Relaxed point defects in Cd4Te2SeS (I-42m)

Each is one defect in a periodic cell, named by the atoms that it adds and removes. Nearby atoms may have rearranged, and its site needn't be the most stable one. Unless it was free, the lattice is the bulk crystal's, which may come from another functional.

One interstitial H atom (Cd24HS6Se6Te12, charge +1), relaxed in r2SCAN+rVV10:
49
Lattice="3.1312 -9.3936 -6.211 3.1312 9.3936 -6.211 9.3936 -3.1312 6.211" pbc="T T T"
Te 6.282 -3.148 -9.309
Te 9.415 -0.048 -9.3
Te 6.205 3.12 -9.277
Cd 8.435 2.157 -8.038
Cd 4.548 -1.723 -7.687
Cd 7.77 -4.807 -7.628
Cd 11.036 -1.54 -7.564
Cd 4.769 4.82 -7.572
H 6.671 0.374 -7.035
Se 9.403 -3.191 -6.252
S 6.257 -6.287 -6.187
S 12.549 -0.044 -6.174
S 6.01 -0.261 -6.041
Cd 7.803 -7.824 -4.824
Cd 4.697 -4.779 -4.821
Cd 10.998 -4.775 -4.8
Cd 14.075 -1.601 -4.813
Cd 11.081 1.469 -4.764
Cd 7.744 4.84 -4.76
Cd 4.672 7.823 -4.81
Cd 7.868 -1.684 -4.736
Cd 4.624 1.626 -4.748
Te 9.36 -6.266 -3.099
Te 6.22 -3.191 -3.083
Te 12.504 -3.138 -3.112
Te 3.131 -0.013 -3.083
Te 9.373 0.003 -3.141
Te 6.291 3.126 -3.129
Te 12.528 3.138 -3.08
Cd 10.855 -7.921 -1.431
Cd 7.981 -4.55 -1.382
Cd 4.677 -1.596 -1.391
Cd 10.932 -1.562 -1.439
Cd 1.613 1.625 -1.413
Cd 7.88 1.604 -1.41
Cd 10.873 4.627 -1.414
Se 12.414 -6.341 0.049
S 3.128 -3.061 0.033
S 9.461 -3.054 0.019
Se 6.293 -0.005 -0.006
Se 12.521 0.051 -0.04
S 9.381 3.12 -0.002
Se 6.424 -6.1 0.162
Cd 10.89 -4.631 1.434
Cd 7.902 -1.59 1.425
Cd 10.913 1.629 1.402
Te 6.283 -3.096 3.121
Te 9.41 0.027 3.11
Se 9.385 -3.139 6.16

One interstitial H atom (Cd48HS12Se12Te24, charge -1), relaxed in r2SCAN+rVV10:
97
Lattice="-9.3936 -9.3936 -6.211 9.3936 -9.3936 -6.211 6.2624 -6.2624 12.4219" pbc="T T T"
Cd -1.551 -17.148 -10.939
Te 0.171 -15.829 -9.178
Cd -1.434 -14.117 -7.691
Cd 4.803 -13.973 -7.653
Cd 1.801 -17.537 -7.371
Se -3.146 -15.617 -6.25
Se 3.153 -15.487 -6.234
S -0.021 -12.505 -6.248
S 6.296 -12.502 -6.194
H 2.961 -18.685 -6.142
Cd 1.768 -20.026 -5.016
Cd 4.48 -17.452 -4.967
Cd 4.712 -10.989 -4.854
Cd -4.704 -7.764 -4.897
Cd 7.738 -14.1 -4.762
Cd -4.73 -14.017 -4.817
Cd 1.498 -13.982 -4.812
Cd -1.537 -11.014 -4.824
Cd 1.521 -7.788 -4.832
Te -6.24 -9.422 -3.286
Te 6.148 -15.801 -3.217
Te 0.008 -15.658 -3.131
Te -3.148 -12.494 -3.097
Te 3.137 -12.502 -3.099
Te 9.368 -12.528 -3.125
Te -0.002 -9.395 -3.129
Te 6.232 -9.392 -3.138
Te -3.125 -6.26 -3.14
Te 3.13 -6.263 -3.134
Te 3.146 -18.795 -2.883
Cd 4.669 -14.197 -1.473
Cd 7.82 -17.158 -1.438
Cd -1.604 -14.132 -1.446
Cd -4.735 -10.857 -1.414
Cd 1.608 -10.901 -1.406
Cd 7.796 -10.941 -1.424
Cd -1.62 -7.879 -1.422
Cd 4.653 -7.865 -1.419
Cd 1.598 -4.676 -1.432
Cd 4.708 -20.444 -1.297
Cd 1.563 -17.138 -1.328
S 3.133 -3.154 -0.053
Se 6.252 -25.023 -0.028
S -3.109 -15.658 -0.019
S 3.128 -15.624 0.021
S 9.365 -15.646 -0.048
Se 6.228 -12.576 -0.019
Se -0.004 -12.522 -0.01
S -3.118 -9.412 -0.035
S 3.135 -9.384 -0.01
S 9.219 -9.401 -0.01
Se -0.011 -6.265 -0.013
Se 6.318 -18.809 0.059
Cd 1.569 -1.655 1.323
Cd 1.625 -20.386 1.392
Cd 4.666 -17.165 1.38
Cd 10.893 -17.144 1.354
Cd 1.61 -14.108 1.414
Cd 7.951 -14.061 1.421
Cd -1.618 -10.909 1.397
Cd 4.661 -10.92 1.373
Cd 1.608 -7.871 1.388
Cd 7.806 -7.842 1.398
Cd 7.867 -20.473 1.484
Te 9.553 -12.38 2.966
Te 3.186 -18.809 3.088
Te 9.41 -18.769 3.073
Te 0.015 -15.669 3.095
Te 12.511 -15.657 3.088
Te 6.306 -15.629 3.054
Te -3.131 -12.522 3.103
Te 3.134 -12.5 3.106
Te -0.01 -9.377 3.092
Te 6.242 -9.401 3.107
Te 3.14 -6.261 3.078
Cd 7.84 -11.042 4.717
Cd 1.548 -17.297 4.775
Cd 7.777 -17.272 4.773
Cd -1.503 -14.041 4.784
Cd 4.779 -14.042 4.758
Cd 10.997 -13.986 4.754
Cd 1.52 -10.969 4.794
Cd 4.738 -7.773 4.803
Cd 1.513 -4.747 4.776
Se 3.165 -15.657 6.147
Se 9.387 -15.631 6.149
S 0.004 -12.502 6.177
S 6.293 -12.518 6.163
Se 3.138 -9.384 6.211
Se 9.36 -9.409 6.226
Se 3.163 -3.199 6.177
S 12.539 -12.565 6.261
Cd 4.767 -11.019 7.584
Cd 7.77 -7.786 7.62
Cd 4.763 -4.762 7.612
Te 6.245 -9.393 9.313
Cd 4.644 -7.852 11.015

One interstitial H atom (Cd48HS12Se12Te24, atomic moments summing to 0.6 μB), relaxed in r2SCAN+rVV10:
97
Lattice="-9.3936 -9.3936 -6.211 9.3936 -9.3936 -6.211 6.2624 -6.2624 12.4219" pbc="T T T"
Cd -1.568 -17.153 -10.97
Te 0.121 -15.776 -9.22
Cd -1.452 -14.102 -7.642
Cd 4.766 -14.027 -7.639
Cd 1.607 -17.456 -7.457
H 2.582 -18.77 -6.204
Se 3.158 -15.623 -6.209
S 0.015 -12.528 -6.23
S 6.268 -12.518 -6.212
Cd 1.607 -20.12 -4.977
Cd 4.722 -10.983 -4.852
Cd 4.744 -17.254 -4.804
Cd -4.757 -14.026 -4.815
Cd 1.525 -14.037 -4.813
Cd 7.785 -14.041 -4.807
Cd -1.504 -11.016 -4.827
Cd -4.718 -7.766 -4.83
Cd 1.525 -7.779 -4.817
Te -6.222 -9.424 -3.153
Te 3.167 -18.771 -3.053
Te 0.007 -15.67 -3.124
Te 6.276 -15.657 -3.093
Te -3.104 -12.541 -3.123
Te 3.141 -12.513 -3.121
Te 9.384 -12.511 -3.098
Te 0.006 -9.395 -3.121
Te 6.22 -9.378 -3.145
Te -3.109 -6.264 -3.114
Te 3.128 -6.252 -3.116
Cd 4.671 -20.423 -1.373
Cd 1.588 -17.179 -1.383
Cd 7.868 -17.184 -1.377
Cd -1.594 -14.15 -1.406
Cd 4.626 -14.157 -1.413
Cd 7.742 -10.973 -1.443
Cd -4.629 -10.939 -1.415
Cd 1.61 -10.918 -1.412
Cd -1.611 -7.895 -1.402
Cd 4.633 -7.876 -1.412
Cd 1.601 -4.655 -1.414
Se 6.257 -25.04 0.004
S 3.153 -21.927 0.031
Se 6.275 -18.813 0.037
S -3.125 -15.656 0.002
S 3.122 -15.669 0.011
S 9.388 -15.648 0.007
Se 6.215 -12.563 0.029
Se 0.003 -12.527 0.004
S -3.138 -9.401 0.002
S 3.122 -9.394 -0.002
S 9.148 -9.399 -0.007
Se -0.005 -6.266 -0.004
Se 6.226 -6.228 -0.031
S 3.117 -3.128 -0.014
Cd 1.632 -20.392 1.412
Cd 4.673 -17.163 1.414
Cd 10.913 -17.161 1.406
Cd 1.606 -14.144 1.415
Cd 7.936 -14.079 1.436
Cd -1.608 -10.912 1.415
Cd 4.626 -10.913 1.413
Cd 1.605 -7.873 1.406
Cd 7.758 -7.823 1.44
Cd 1.593 -1.616 1.389
Cd 7.866 -20.444 1.455
Te 9.518 -12.406 3.011
Te 3.186 -18.809 3.111
Te 9.394 -18.786 3.098
Te 0.005 -15.681 3.11
Te 6.3 -15.632 3.095
Te 12.518 -15.65 3.117
Te -3.126 -12.534 3.112
Te 3.121 -12.533 3.121
Te -0.001 -9.389 3.119
Te 6.225 -9.409 3.139
Te 3.133 -6.259 3.1
Cd 1.542 -17.298 4.794
Cd 7.795 -17.264 4.803
Cd -1.51 -14.058 4.81
Cd 4.761 -14.046 4.801
Cd 11.009 -13.984 4.776
Cd 1.517 -11.002 4.823
Cd 7.832 -11.028 4.756
Cd 4.723 -7.775 4.831
Cd 1.506 -4.753 4.796
Se 3.142 -15.665 6.196
Se 9.397 -15.615 6.167
S -0.005 -12.527 6.215
S 6.292 -12.518 6.182
Se 3.126 -9.396 6.233
Se 9.391 -9.411 6.219
Se 3.147 -3.164 6.188
Cd 4.77 -11.013 7.599
Cd 7.78 -7.794 7.613
Cd 4.743 -4.753 7.623
Te 6.252 -9.388 9.319
Cd 4.651 -7.859 11.024

One interstitial Li atom (Cd48LiS12Se12Te24, charge +1), relaxed in r2SCAN+rVV10:
97
Lattice="-9.3936 -9.3936 -6.211 9.3936 -9.3936 -6.211 6.2624 -6.2624 12.4219" pbc="T T T"
Cd -1.594 -17.165 -11.023
Te 0.011 -15.648 -9.309
Cd 4.752 -14.048 -7.819
Cd 1.522 -17.267 -7.625
Cd -1.542 -14.044 -7.634
S 0.013 -18.773 -6.211
Se -3.131 -15.652 -6.216
Se 3.19 -15.601 -6.198
S 6.183 -12.609 -6.154
S -6.261 -12.517 -6.209
S -0.021 -12.511 -6.239
Se 9.373 -9.416 -6.209
Cd 4.759 -17.362 -4.803
Cd 7.91 -14.083 -4.806
Cd 1.431 -14.025 -4.813
Cd -7.768 -10.99 -4.811
Cd -1.545 -11.007 -4.821
Cd 4.71 -10.88 -4.809
Cd -4.755 -7.802 -4.84
Cd 1.511 -7.757 -4.813
Li 4.725 -14.064 -4.749
Te -3.083 -6.314 -3.164
Te 3.11 -18.798 -3.097
Te -0.009 -15.665 -3.102
Te 6.286 -15.678 -3.106
Te -3.13 -12.535 -3.113
Te 3.112 -12.503 -3.109
Te 9.419 -12.506 -3.095
Te -6.25 -9.389 -3.093
Te 0.008 -9.409 -3.132
Te 6.28 -9.368 -3.096
Te 3.137 -6.262 -3.116
Cd 4.651 -20.412 -1.414
Cd 1.6 -17.176 -1.389
Cd 7.926 -17.231 -1.351
Cd -1.628 -14.144 -1.404
Cd 4.662 -14.125 -1.362
Cd -4.652 -10.943 -1.409
Cd 7.887 -10.899 -1.401
Cd -1.598 -7.905 -1.413
Cd 4.646 -7.857 -1.402
Cd 1.637 -4.639 -1.419
Cd 1.559 -10.87 -1.347
S 3.14 -21.918 0.002
Se 6.245 -18.786 -0.008
S 3.132 -15.649 -0.009
S 9.396 -15.641 -0.009
Se 0.001 -12.544 -0.002
Se 6.273 -12.513 -0.003
S -3.116 -9.422 -0.016
S 3.145 -9.399 -0.003
Se 0.035 -6.294 -0.037
Cd 7.86 -20.414 1.372
Cd 4.642 -17.172 1.403
Cd 10.93 -17.161 1.378
Cd 1.61 -14.147 1.416
Cd 7.88 -14.132 1.406
Cd -1.608 -10.938 1.408
Cd 4.655 -10.915 1.415
Cd 10.913 -10.924 1.39
Cd 1.636 -7.883 1.413
Cd 7.865 -7.873 1.396
Cd 4.65 -4.65 1.394
Te 3.122 -18.785 3.09
Te 9.35 -18.748 3.05
Te -0.009 -15.665 3.102
Te 12.525 -15.679 3.124
Te 6.249 -15.639 3.089
Te -3.135 -12.537 3.104
Te 3.124 -12.522 3.099
Te 9.396 -12.517 3.099
Te 0.002 -9.399 3.094
Te 6.265 -9.389 3.1
Te 3.14 -6.259 3.1
Cd 1.515 -17.274 4.796
Cd 7.756 -17.25 4.788
Cd -1.537 -14.068 4.8
Cd 4.735 -14.034 4.802
Cd 11.02 -14.022 4.789
Cd 1.514 -11.016 4.807
Cd 7.786 -10.998 4.798
Cd 4.745 -7.783 4.801
Cd 1.541 -4.746 4.803
Se 3.128 -15.66 6.19
Se 9.37 -15.624 6.171
S -0.013 -12.54 6.196
S 6.265 -12.518 6.192
Se 3.126 -9.395 6.196
Se 9.381 -9.389 6.217
S 6.258 -6.272 6.212
Se 3.138 -3.146 6.222
Cd 4.759 -10.988 7.584
Cd 11.003 -11.003 7.601
Cd 7.764 -7.788 7.627
Cd 4.743 -4.765 7.627
Te 6.241 -9.399 9.337
Cd 4.618 -7.91 11.049

One interstitial Ag atom (AgCd48S12Se12Te24, charge +1), relaxed in r2SCAN+rVV10:
97
Lattice="-9.3936 -9.3936 -6.211 9.3936 -9.3936 -6.211 6.2624 -6.2624 12.4219" pbc="T T T"
Te -0.011 -15.661 -9.309
Cd 4.748 -14.047 -7.65
Cd 1.555 -17.235 -7.623
Cd -1.518 -14.057 -7.59
Se 3.153 -15.635 -6.208
S 0.005 -12.533 -6.198
S 6.271 -12.525 -6.231
Se -3.139 -9.406 -6.203
Se 9.382 -9.396 -6.21
S 0.076 -18.714 -6.115
Cd 7.838 -14.097 -4.906
Cd 4.705 -10.972 -4.891
Cd 1.573 -20.32 -4.754
Cd 4.732 -17.27 -4.819
Cd 1.522 -14.056 -4.813
Cd -7.784 -10.985 -4.82
Cd -1.533 -11.019 -4.806
Cd -4.748 -7.79 -4.809
Cd 1.5 -7.782 -4.793
Cd 7.788 -7.793 -4.803
Cd -1.531 -17.228 -4.745
Te 3.163 -18.774 -3.07
Te 0.016 -15.628 -3.07
Te 6.252 -15.633 -3.086
Te -3.138 -12.529 -3.098
Te 3.16 -12.538 -3.082
Te 9.371 -12.513 -3.089
Te -6.265 -9.402 -3.101
Te 0.005 -9.424 -3.107
Te 6.272 -9.432 -3.075
Te -3.127 -6.281 -3.11
Te 3.138 -6.291 -3.099
Ag 6.287 -12.564 -2.853
Cd 4.66 -20.423 -1.38
Cd 1.564 -17.226 -1.388
Cd 7.878 -17.181 -1.376
Cd -1.632 -14.129 -1.381
Cd -4.647 -10.913 -1.397
Cd 1.605 -10.915 -1.378
Cd -1.62 -7.909 -1.423
Cd 4.641 -7.884 -1.373
Cd 1.636 -4.648 -1.418
Cd 4.509 -14.277 -1.283
Cd 8.005 -10.791 -1.275
Se 6.261 -18.792 0.01
S 9.396 -15.66 0.006
Se -0.005 -12.525 0.012
Se 6.258 -12.532 0.002
S -3.134 -9.394 0.014
S 3.121 -9.399 0.014
Se 0.028 -6.301 -0.034
Se 6.258 -6.276 0.014
S 3.118 -3.139 0.021
S 3.052 -15.736 0.102
Cd 7.869 -20.41 1.408
Cd 10.915 -17.185 1.403
Cd 7.89 -14.159 1.419
Cd -1.618 -10.917 1.417
Cd 4.629 -10.906 1.425
Cd 1.617 -7.89 1.436
Cd 4.65 -4.653 1.413
Cd 4.657 -17.232 1.462
Cd 1.554 -14.132 1.464
Te 3.111 -18.818 3.141
Te 9.384 -18.788 3.099
Te -0.034 -15.682 3.137
Te 12.515 -15.657 3.1
Te 6.253 -15.649 3.112
Te -3.139 -12.531 3.108
Te 3.122 -12.528 3.117
Te 9.385 -12.521 3.11
Te -0.017 -9.393 3.122
Te 6.253 -9.399 3.116
Te 3.128 -6.258 3.116
Cd 1.509 -17.276 4.826
Cd 7.762 -17.285 4.793
Cd 4.724 -14.053 4.822
Cd -1.53 -14.035 4.82
Cd 11.013 -14.035 4.795
Cd 1.51 -11.005 4.817
Cd 7.761 -11.021 4.818
Cd 4.733 -7.784 4.817
Cd 1.521 -4.754 4.826
Se 9.37 -15.642 6.185
S -0.004 -12.528 6.219
S 6.25 -12.54 6.217
S 12.523 -12.541 6.228
Se 3.127 -9.399 6.212
Se 9.368 -9.426 6.236
S 6.254 -6.27 6.217
Se 3.129 -3.131 6.21
Cd 4.732 -11.012 7.61
Cd 11.002 -11.021 7.625
Cd 7.764 -7.79 7.622
Cd 4.739 -4.747 7.616
Te 6.259 -9.417 9.318
Cd 4.665 -7.864 10.99

One interstitial Na atom (Cd48NaS12Se12Te24, charge +1), relaxed in r2SCAN+rVV10:
97
Lattice="-9.3936 -9.3936 -6.211 9.3936 -9.3936 -6.211 6.2624 -6.2624 12.4219" pbc="T T T"
Cd -1.592 -17.185 -11.02
Te 0.01 -15.66 -9.313
Cd -1.567 -14.048 -7.68
Cd 1.543 -17.243 -7.599
Cd 4.731 -14.048 -7.591
S -0.08 -12.449 -6.302
S 0.019 -18.764 -6.212
S 6.254 -12.522 -6.212
Se 3.135 -15.651 -6.116
Cd 4.887 -17.414 -4.893
Cd 1.372 -13.902 -4.899
Cd 7.789 -14.031 -4.833
Cd -7.783 -11 -4.808
Cd -1.576 -10.962 -4.819
Cd 4.743 -10.992 -4.834
Cd -4.763 -7.769 -4.808
Cd 1.516 -7.782 -4.824
Te 3.131 -18.79 -3.102
Te 0.001 -15.66 -3.108
Na 3.124 -15.663 -3.137
Te 6.259 -15.65 -3.111
Te -3.126 -12.552 -3.136
Te 3.135 -12.53 -3.114
Te 9.395 -12.534 -3.114
Te -6.27 -9.386 -3.1
Te 0.013 -9.415 -3.131
Te 6.254 -9.391 -3.121
Te -3.156 -6.265 -3.09
Te 3.108 -6.282 -3.091
Cd -4.666 -10.959 -1.451
Cd 4.671 -20.413 -1.388
Cd 7.881 -17.189 -1.397
Cd -1.628 -14.131 -1.394
Cd 1.601 -10.911 -1.396
Cd 7.923 -10.862 -1.446
Cd -1.571 -7.864 -1.447
Cd 4.648 -7.882 -1.407
Cd 1.607 -4.646 -1.399
Cd 1.434 -17.356 -1.297
Cd 4.821 -13.964 -1.298
S 3.132 -15.658 -0.156
S -3.056 -9.476 -0.08
S 3.147 -21.926 0.001
Se 6.263 -18.785 -0.004
S 9.399 -15.667 -0.007
Se 0.015 -12.549 -0.016
S 3.123 -9.396 -0.008
Se -0.003 -6.264 -0.001
Se 6.259 -6.259 -0.02
S 3.124 -3.126 -0.003
Se 6.359 -12.419 0.095
Cd 4.628 -17.152 1.332
Cd 1.642 -14.175 1.348
Cd 7.87 -20.398 1.399
Cd 10.911 -17.194 1.402
Cd 7.933 -14.153 1.437
Cd -1.571 -10.959 1.416
Cd 10.909 -10.921 1.381
Cd 1.611 -7.872 1.397
Cd 7.86 -7.873 1.374
Cd 4.633 -4.661 1.383
Cd 4.622 -10.863 1.452
Te 9.392 -18.802 3.11
Te 3.113 -18.746 3.061
Te 12.517 -15.667 3.099
Te 0.008 -15.638 3.081
Te 6.222 -15.637 3.059
Te -3.139 -12.531 3.1
Te 3.106 -12.537 3.077
Te 9.419 -12.511 3.127
Te 0 -9.388 3.098
Te 6.268 -9.36 3.119
Te 3.127 -6.265 3.097
Cd 7.781 -17.223 4.742
Cd 1.494 -17.266 4.795
Cd 11.022 -14.055 4.813
Cd -1.518 -14.042 4.8
Cd 4.717 -14.04 4.792
Cd 1.51 -11.011 4.796
Cd 7.725 -11.05 4.79
Cd 4.72 -7.776 4.818
Cd 1.521 -4.75 4.801
Se -3.124 -15.657 6.2
Se 9.384 -15.655 6.193
Se 3.093 -15.636 6.188
S -0.01 -12.518 6.203
S 6.225 -12.543 6.217
Se 3.121 -9.407 6.202
S 6.249 -6.255 6.207
Se 3.126 -3.135 6.206
Se 9.287 -9.487 6.32
Cd 4.715 -11.014 7.621
Cd 4.729 -4.747 7.618
Cd 11.025 -11.066 7.656
Cd 7.716 -7.751 7.671
Te 6.231 -9.413 9.332
Cd 4.642 -7.869 11.022

One interstitial Mg atom (Cd24MgS6Se6Te12, charge +2), relaxed in r2SCAN+rVV10:
49
Lattice="3.1312 -9.3936 -6.211 3.1312 9.3936 -6.211 9.3936 -3.1312 6.211" pbc="T T T"
Te 6.289 -3.094 -9.337
Cd 7.788 -4.734 -7.669
Cd 11.045 -1.476 -7.662
Cd 7.786 1.5 -7.661
Cd 4.74 -1.535 -7.629
Cd 4.802 4.745 -7.635
S 6.248 -6.21 -6.258
Se 9.386 -3.088 -6.318
S 6.279 -0.02 -6.265
Se 3.193 3.074 -6.301
Se 3.154 -3.11 -6.192
Se 15.635 -3.135 -6.184
Se 9.409 3.083 -6.23
Cd 7.803 -1.498 -4.875
Cd 4.788 1.488 -4.871
Cd 7.812 4.726 -4.865
Cd 7.683 -7.743 -4.848
Cd 4.767 -4.714 -4.788
Cd 10.986 -4.531 -4.845
Cd 14.06 -1.459 -4.805
Cd 11.063 1.519 -4.841
Cd 4.779 7.782 -4.833
Te 9.486 -0.067 -3.192
Te 6.23 3.17 -3.191
Te 6.286 -9.389 -3.146
Te 3.172 -6.247 -3.122
Te 9.403 -6.217 -3.142
Te 6.342 -3.112 -3.124
Te 12.582 -3.111 -3.125
Te 3.159 0.042 -3.116
Te 12.521 3.106 -3.076
Te 9.381 6.221 -3.102
Cd 7.934 1.624 -1.715
Cd 4.608 -1.682 -1.509
Cd 10.93 -1.658 -1.428
Cd 10.957 4.672 -1.424
Cd 10.964 -7.842 -1.343
Cd 7.8 -4.608 -1.303
Cd 1.675 1.513 -1.298
S 9.433 -9.38 -0.046
S 9.451 -3.185 -0.009
S 3.167 -3.12 -0.015
Se 6.38 0.076 -0.011
S 9.312 3.02 0.057
Cd 7.909 -1.761 1.406
Cd 11.148 1.55 1.372
Cd 10.93 -4.681 1.467
Mg 7.877 1.589 1.462
Te 9.45 -0.025 3.08

One interstitial Mg atom (Cd24MgS6Se6Te12, charge +1, atomic moments summing to 0.5 μB), relaxed in r2SCAN+rVV10:
49
Lattice="3.1312 -9.3936 -6.211 3.1312 9.3936 -6.211 9.3936 -3.1312 6.211" pbc="T T T"
Te 6.212 3.123 -9.262
Te 6.437 -2.957 -9.194
Cd 10.952 -1.476 -7.551
Cd 7.836 1.526 -7.645
Cd 4.675 4.779 -7.618
Cd 7.785 -4.727 -7.479
Cd 4.744 -1.499 -7.496
S 6.247 -6.272 -6.176
Se 3.121 -3.125 -6.18
S 6.297 0.056 -6.193
Se 9.426 -3.138 -6.126
Cd 11.006 -4.925 -4.917
Cd 14.108 -1.481 -4.874
Cd 4.588 1.496 -4.949
Cd 7.774 4.741 -4.932
Cd 4.813 7.874 -4.881
Cd 7.879 -7.737 -4.824
Cd 4.703 -4.769 -4.756
Cd 7.743 -1.539 -4.795
Cd 11.029 1.534 -4.802
Te 12.681 -3.329 -3.313
Te 6.029 3.268 -3.297
Te 6.342 -9.353 -3.146
Te 6.262 -3.147 -3.087
Te 3.169 -0.005 -3.093
Te 9.394 -0.005 -3.079
Te 9.4 -6.203 -3.05
Te 9.222 6.05 -2.901
Cd 11.092 -1.855 -1.714
Cd 7.617 1.776 -1.724
Cd 10.906 -7.847 -1.391
Cd 4.734 -1.577 -1.381
Cd 1.644 1.603 -1.418
Cd 7.916 -4.553 -1.336
Cd 10.928 4.483 -1.29
S 3.13 -3.093 -0.056
Se 12.29 0.015 -0.078
S 9.398 -9.381 0.002
Se 6.31 -6.251 -0.01
S 9.411 -2.887 0.023
Se 6.461 0.005 0.032
Mg 9.373 -0.002 -0.015
S 9.38 2.795 -0.022
Cd 10.916 -4.564 1.366
Cd 7.665 -1.851 1.701
Cd 11.128 1.765 1.687
Te 9.401 -6.207 3.058
Te 9.38 -0.009 3.07
Se 9.388 -3.143 6.148

One interstitial Be atom (BeCd24S6Se6Te12, charge +2), relaxed in r2SCAN+rVV10:
49
Lattice="3.1312 -9.3936 -6.211 3.1312 9.3936 -6.211 9.3936 -3.1312 6.211" pbc="T T T"
Se 6.254 0.013 -12.319
Te 9.372 0.002 -9.279
Te 6.265 3.103 -9.289
Te 6.268 -3.089 -9.24
Cd 7.67 -4.787 -7.559
Cd 11.024 -1.479 -7.629
Cd 7.76 1.493 -7.596
Cd 4.885 4.746 -7.585
Cd 4.668 -1.614 -7.525
Se 9.328 -3.087 -6.293
S 6.21 -0.018 -6.219
S 12.498 0.001 -6.186
Se 9.326 3.101 -6.172
S 6.263 6.286 -6.154
S 6.201 -6.267 -6.146
Se 3.09 -3.183 -6.114
Cd 10.956 1.498 -4.855
Cd 7.713 -7.81 -4.802
Cd 7.746 -1.523 -4.843
Cd 14.019 -1.471 -4.787
Cd 7.764 4.735 -4.783
Cd 4.745 7.783 -4.755
Cd 4.765 -4.728 -4.696
Cd 4.812 1.299 -4.618
Cd 10.624 -4.412 -4.497
Te 9.349 -6.348 -3.077
Te 12.581 -3.151 -3.076
Te 6.277 -3.072 -3.061
Te 2.972 -0.024 -3.075
Te 6.154 3.174 -3.12
Te 9.347 6.232 -3.07
Te 9.416 -0.026 -3.027
Te 12.46 3.036 -3.013
Cd 7.788 -4.736 -1.407
Cd 4.584 -1.599 -1.409
Cd 7.66 1.564 -1.437
Cd 10.955 4.791 -1.371
Cd 10.919 -7.882 -1.344
Cd 10.861 -1.821 -1.349
Be 10.933 1.516 -1.306
Cd 1.551 1.63 -1.318
S 9.674 2.773 -0.282
Se 12.291 0.163 -0.148
S 9.291 -3.23 0.043
Se 6.187 -0.033 0.033
Cd 10.844 -4.71 1.404
Cd 7.798 -1.656 1.414
Cd 10.865 1.586 1.713
Te 9.285 -0.089 3.171

One interstitial Be atom (BeCd24S6Se6Te12), relaxed in r2SCAN+rVV10:
49
Lattice="3.1312 -9.3936 -6.211 3.1312 9.3936 -6.211 9.3936 -3.1312 6.211" pbc="T T T"
Te 6.292 -2.997 -9.33
Cd 7.825 -4.622 -7.692
Cd 4.731 4.687 -7.694
Cd 7.899 1.455 -7.625
Cd 4.75 -1.535 -7.464
Cd 11.067 -1.359 -7.461
S 6.233 -6.085 -6.3
Se 9.424 -3.026 -6.233
S 6.357 0.016 -6.182
Se 3.198 3.128 -6.169
S 6.238 6.188 -6.244
S 12.484 0.036 -5.847
Cd 4.635 7.773 -5.032
Cd 4.685 -4.553 -4.888
Cd 7.726 4.573 -4.918
Cd 11.082 -4.57 -4.792
Cd 4.797 1.496 -4.757
Cd 7.716 -7.342 -4.74
Cd 7.824 -1.493 -4.712
Cd 14.148 -1.458 -4.678
Cd 10.962 1.573 -4.547
Te 6.249 -9.411 -3.398
Te 3.315 -6.226 -3.074
Te 9.549 -6.125 -3.077
Te 6.274 -3.116 -3.055
Te 3.183 -0.045 -3.074
Te 12.634 -3.093 -3.023
Te 6.303 3.082 -3.001
Te 9.318 0.02 -2.887
Cd 9.974 -8.791 -2.136
Cd 1.682 1.661 -1.454
Cd 7.906 -4.659 -1.394
Cd 10.98 -1.619 -1.357
Cd 10.832 4.786 -1.432
Cd 4.676 -1.625 -1.303
Cd 7.826 1.616 -1.152
Se 12.454 -6.371 -0.224
Se 12.465 -12.401 -0.094
Se 6.347 -6.349 -0.006
S 9.525 -3.238 -0.003
S 9.413 3.225 0.029
Se 6.171 -0.09 0.35
Cd 11.106 -4.797 1.347
Cd 11.01 1.693 1.381
Cd 8.266 -1.741 1.539
Be 5.544 -0.65 2.483
Te 6.137 -3.118 2.889
Te 9.51 0.134 3.126
Te 9.411 -6.125 3.18

One interstitial Be atom (BeCd24S6Se6Te12, charge +1, atomic moments summing to 0.5 μB), relaxed in r2SCAN+rVV10:
49
Lattice="3.1312 -9.3936 -6.211 3.1312 9.3936 -6.211 9.3936 -3.1312 6.211" pbc="T T T"
Te 6.3 -2.984 -9.319
Cd 7.755 -4.683 -7.696
Cd 4.732 4.705 -7.654
Cd 7.832 1.554 -7.576
Cd 4.724 -1.531 -7.485
Cd 10.89 -1.582 -7.387
S 6.155 -6.122 -6.309
Se 3.154 -9.317 -6.231
S 6.332 0.021 -6.202
Se 3.182 3.14 -6.158
Se 9.428 3.122 -6.157
S 6.252 6.211 -6.209
Se 9.301 -3.177 -6.109
S 12.401 -0.067 -6.035
Cd 4.641 -4.554 -4.89
Cd 4.769 7.804 -4.889
Cd 7.689 -7.346 -4.815
Cd 11.108 -4.638 -4.764
Cd 4.799 1.512 -4.767
Cd 7.754 4.705 -4.795
Cd 7.758 -1.478 -4.699
Cd 14.125 -1.472 -4.748
Cd 10.957 1.547 -4.638
Te 6.391 -9.377 -3.211
Te 3.247 -6.228 -3.102
Te 9.464 -6.145 -3.092
Te 6.238 -3.13 -3.059
Te 12.627 -3.081 -3.059
Te 3.188 -0.044 -3.095
Te 6.302 3.103 -3.009
Te 9.347 0.003 -2.943
Cd 10.187 -8.602 -2.018
Cd 1.649 1.605 -1.47
Cd 7.855 -4.653 -1.381
Cd 10.997 -1.606 -1.373
Cd 10.964 4.739 -1.402
Cd 4.659 -1.627 -1.319
Cd 7.891 1.647 -1.237
Se 12.423 -6.389 -0.263
S 9.539 -3.259 -0.05
S 9.439 3.233 0.006
Se 6.192 -0.068 0.303
Cd 11.117 -4.8 1.334
Cd 8.288 -1.717 1.411
Cd 11.025 1.736 1.377
Be 5.642 -0.601 2.417
Te 6.228 -2.99 3.024
Te 9.421 -6.182 3.119
Te 9.514 0.098 3.076
